Relaxed structures: Fm-3m Pt(110) on F-43m BeS(110)

3 cells of Pt(110) on 2 of BeS(110), with [1-1-2] along [001]; the film is strained by +0.9% and +0.9% in the plane and −0.9% along its normal. The learned potential PET-MAD placed the film on the substrate, for up to three pairs of terminations. DFT then relaxed up to 6 Å on each side of the interface, with the rest of the substrate held and the rest of the film rigid, and the same atoms of each slab alone.

The interface (Be22Pt27S22), relaxed in r2SCAN+rVV10:
71
Lattice="0 4.8647 0 -6.8798 0 0 0 0 43.2" pbc="T T F"
S -5.162 3.59 6.576
S -1.722 3.59 6.576
Be -3.442 4.526 7.068
Be -0.002 4.526 7.068
Be -5.158 2.434 8.326
Be -1.718 2.434 8.326
S -6.878 1.22 8.384
S -3.438 1.22 8.384
S -5.159 3.641 10.082
S -1.72 3.641 10.082
Be -6.879 4.861 10.113
Be -3.439 4.861 10.113
S -3.44 1.216 11.806
S 0 1.216 11.806
Be -5.16 2.432 11.806
Be -1.72 2.432 11.806
Be -3.44 0 13.526
Be 0 0 13.526
S -5.16 3.648 13.526
S -1.72 3.648 13.526
S -3.44 1.216 15.246
S 0 1.216 15.246
Be -5.16 2.432 15.246
Be -1.72 2.432 15.246
Be -3.44 0 16.966
Be 0 0 16.966
S -5.16 3.648 16.966
S -1.72 3.648 16.966
S -3.44 1.216 18.686
S 0 1.216 18.686
Be -5.16 2.432 18.686
Be -1.72 2.432 18.686
S -5.155 3.643 20.409
S -1.717 3.656 20.392
Be -6.874 4.863 20.403
Be -3.439 4.862 20.4
S -3.42 1.232 22.121
S -0.002 1.224 22.111
Be -5.143 2.378 22.106
Be -1.699 2.42 22.09
Be -3.453 4.748 23.677
Be -0.008 0.031 23.837
S -5.213 3.679 23.751
S -1.713 3.662 23.757
Pt -6.675 1.065 25.833
Pt -2.044 2.703 25.814
Pt -4.366 4.305 25.818
Pt -2.066 0.271 27.065
Pt -4.377 1.871 27.07
Pt -6.671 3.521 27.113
Pt -2.073 2.675 28.492
Pt -4.363 4.32 28.495
Pt -6.66 1.079 28.56
Pt -2.083 0.241 29.871
Pt -4.349 1.891 29.872
Pt -6.654 3.505 29.889
Pt -6.657 1.07 31.273
Pt -2.071 2.691 31.273
Pt -4.364 4.313 31.273
Pt -2.068 0.26 32.622
Pt -4.362 1.881 32.622
Pt -6.655 3.503 32.622
Pt -6.652 1.072 33.984
Pt -2.065 2.694 33.984
Pt -4.359 4.316 33.984
Pt -2.06 0.263 35.487
Pt -4.353 1.884 35.487
Pt -6.647 3.506 35.487
Pt -6.643 1.074 36.631
Pt -2.057 2.696 36.631
Pt -4.35 4.317 36.631

The strained slab of Fm-3m Pt(110) alone (Pt27), relaxed in r2SCAN+rVV10:
27
Lattice="0 4.8647 0 -6.8798 0 0 0 0 24" pbc="T T F"
Pt -6.61 1.053 6.664
Pt -2.023 2.674 6.664
Pt -4.316 4.295 6.664
Pt -2.028 0.244 7.771
Pt -4.321 1.866 7.771
Pt -6.615 3.487 7.771
Pt -6.632 1.062 9.31
Pt -2.046 2.684 9.31
Pt -4.339 4.305 9.31
Pt -2.05 0.253 10.612
Pt -4.343 1.875 10.612
Pt -6.637 3.496 10.612
Pt -6.635 1.064 12.007
Pt -2.049 2.686 12.007
Pt -4.342 4.307 12.007
Pt -2.046 0.254 13.356
Pt -4.34 1.876 13.356
Pt -6.633 3.497 13.356
Pt -6.63 1.067 14.718
Pt -2.043 2.688 14.718
Pt -4.337 4.31 14.718
Pt -2.038 0.257 16.221
Pt -4.332 1.879 16.221
Pt -6.625 3.5 16.221
Pt -6.621 1.069 17.365
Pt -2.035 2.69 17.365
Pt -4.328 4.312 17.365
